Relaxed point defects in RbTeAg (P-1)

Each is one defect in a periodic cell, named by the atoms that it adds and removes. Nearby atoms may have rearranged, and its site needn't be the most stable one. Unless it was free, the lattice is the bulk crystal's, which may come from another functional.

Rb in place of one Te atom (Ag18Rb19Te17, charge +2, atomic moments summing to 0.5 μB), relaxed in r2SCAN+rVV10:
54
Lattice="6.1932 -4.5529 7.5939 6.2761 8.9503 0.0122 -3.0247 8.7356 15.1434" pbc="T T T"
Ag 5.087 8.111 1.168
Ag 1.191 0.744 1.265
Rb 2.578 5.734 2.718
Rb -0.086 2.017 3.882
Te 4.833 3.581 4.604
Rb 6.705 7.285 4.7
Rb 4.69 -0.126 5.046
Te 9.557 5.375 5.704
Ag 2.218 3.598 5.79
Ag 4.283 5.561 6.317
Rb 7.914 2.318 6.439
Te 1.934 1.017 7.134
Rb 4.821 11.49 7.066
Ag 4.424 2.842 7.356
Ag 4.972 -2.865 7.63
Ag 1.727 5.956 7.656
Te 4.08 7.826 7.684
Te 7.147 -1.187 7.92
Ag 1.881 3.186 8.712
Rb 7.534 6.496 8.686
Ag 3.974 5.305 9.256
Te 5.965 3.417 9.52
Te 2.861 12.302 9.767
Rb 4.252 0.313 9.898
Rb 1.548 8.848 10.126
Te 1.331 5.145 10.417
Rb 5.804 9.926 10.447
Te 8.152 7.697 12.287
Te -1.326 7.856 12.26
Rb 3.646 3.253 12.456
Rb 7.689 4.179 12.739
Rb 4.755 13.13 12.74
Te 6.325 0.805 13.089
Te 3.438 9.665 13.166
Ag 5.407 7.755 13.455
Rb 1.781 6.63 14.008
Ag 7.67 9.71 13.985
Ag 4.527 15.944 14.994
Te 5.204 5.335 15.075
Te 2.106 14.362 15.138
Ag 7.512 7.079 15.211
Ag 5.067 10.271 15.226
Te 7.35 12.049 15.252
Rb 4.446 1.856 16.346
Rb 1.561 10.72 16.257
Ag 4.956 7.615 16.432
Ag 7.173 9.677 16.957
Te -0.15 7.576 17.172
Rb 4.764 13.131 17.556
Rb 2.59 5.307 17.872
Te 4.553 9.599 18.127
Rb 6.849 7.575 20.107
Ag 8.518 12.212 21.002
Ag 4.358 5.48 21.261

Ag in place of one Te atom (Ag19Rb18Te17, charge +1), relaxed in r2SCAN+rVV10:
54
Lattice="6.1932 -4.5529 7.5939 6.2761 8.9503 0.0122 -3.0247 8.7356 15.1434" pbc="T T T"
Ag 4.986 8.056 1.226
Ag 0.854 0.945 1.752
Rb 2.601 5.596 2.754
Te 4.876 3.526 4.653
Rb 6.723 7.734 4.826
Rb 4.731 -0.116 5.077
Te 9.559 5.461 5.678
Ag 2.215 3.462 5.818
Ag 4.369 5.51 6.339
Rb 7.939 2.361 6.454
Rb 4.952 11.312 6.635
Te 2.107 0.993 7.385
Ag 4.438 2.803 7.455
Ag 4.93 -2.825 7.701
Ag 1.84 5.957 7.693
Te 4.156 7.788 7.707
Te 7.238 -1.166 7.824
Rb 7.567 6.491 8.654
Ag 1.905 3.24 8.806
Ag 4.069 5.288 9.308
Te 6.076 3.418 9.55
Te 3 12.26 9.592
Rb 4.602 0.123 10.048
Rb 1.573 8.877 10.093
Rb 5.832 9.922 10.374
Te 1.431 5.232 10.493
Ag 10.644 5.546 10.462
Te 8.157 7.673 12.186
Te -1.34 7.862 12.248
Rb 3.708 3.19 12.416
Rb 7.799 4.141 12.718
Rb 4.786 13.16 12.709
Te 3.469 9.686 13.145
Te 6.429 0.793 13.176
Ag 5.414 7.757 13.417
Ag 7.701 9.692 13.916
Rb 1.763 6.666 14.045
Te 5.236 5.337 15.022
Ag 7.584 7.046 15.09
Te 2.131 14.402 15.103
Ag 4.49 16.109 15.062
Ag 5.107 10.298 15.209
Te 7.405 12.035 15.23
Rb 4.541 1.836 16.309
Rb 1.529 10.759 16.266
Ag 5.045 7.615 16.395
Ag 7.257 9.617 16.89
Te -0.237 7.76 17.196
Rb 4.766 13.24 17.611
Rb 2.588 5.387 17.879
Te 4.616 9.617 18.076
Rb 6.877 7.556 20.038
Ag 8.493 12.283 21.024
Ag 4.449 5.329 21.516

Ag in place of one Te atom (Ag19Rb18Te17, charge -1), relaxed in r2SCAN+rVV10:
54
Lattice="6.1932 -4.5529 7.5939 6.2761 8.9503 0.0122 -3.0247 8.7356 15.1434" pbc="T T T"
Ag 5.052 7.921 1.164
Ag 0.837 0.772 1.636
Rb 2.603 5.578 2.71
Te 4.862 3.512 4.678
Rb 6.76 7.79 4.736
Rb 4.712 -0.154 5.112
Te 9.48 5.483 5.595
Ag 2.215 3.496 5.851
Ag 4.406 5.515 6.367
Rb 7.989 2.376 6.454
Rb 4.912 11.277 6.521
Te 2.086 0.997 7.419
Ag 4.438 2.783 7.473
Te 7.205 -1.081 7.748
Ag 11.184 5.911 7.743
Ag 1.867 5.99 7.708
Te 4.204 7.777 7.786
Rb 7.663 6.45 8.706
Ag 1.917 3.267 8.81
Ag 4.077 5.281 9.333
Te 6.052 3.385 9.593
Te 2.991 12.281 9.586
Rb 4.635 -0.019 10.065
Rb 1.564 8.907 10.074
Rb 5.8 9.99 10.373
Te 1.42 5.244 10.514
Ag 10.723 5.356 10.549
Te -1.3 7.876 12.207
Te 8.075 7.799 12.253
Rb 3.694 3.167 12.432
Rb 7.885 4.212 12.706
Rb 4.755 13.22 12.743
Te 6.438 0.844 13.201
Te 3.403 9.759 13.16
Ag 5.377 7.861 13.433
Ag 7.547 9.831 13.921
Rb 1.754 6.715 14.046
Te 5.245 5.363 15.002
Te 2.139 14.234 15.042
Ag 7.568 7.145 15.068
Ag 4.484 16.152 15.059
Ag 5.036 10.357 15.257
Te 7.391 12.123 15.314
Rb 4.53 1.863 16.34
Rb 1.438 10.782 16.282
Ag 5.032 7.648 16.385
Ag 7.234 9.646 16.896
Te -0.053 7.724 17.136
Rb 4.741 13.307 17.608
Rb 2.624 5.403 17.938
Te 4.575 9.66 18.065
Rb 6.778 7.525 20.038
Ag 8.492 12.329 21.075
Ag 4.372 5.315 21.534
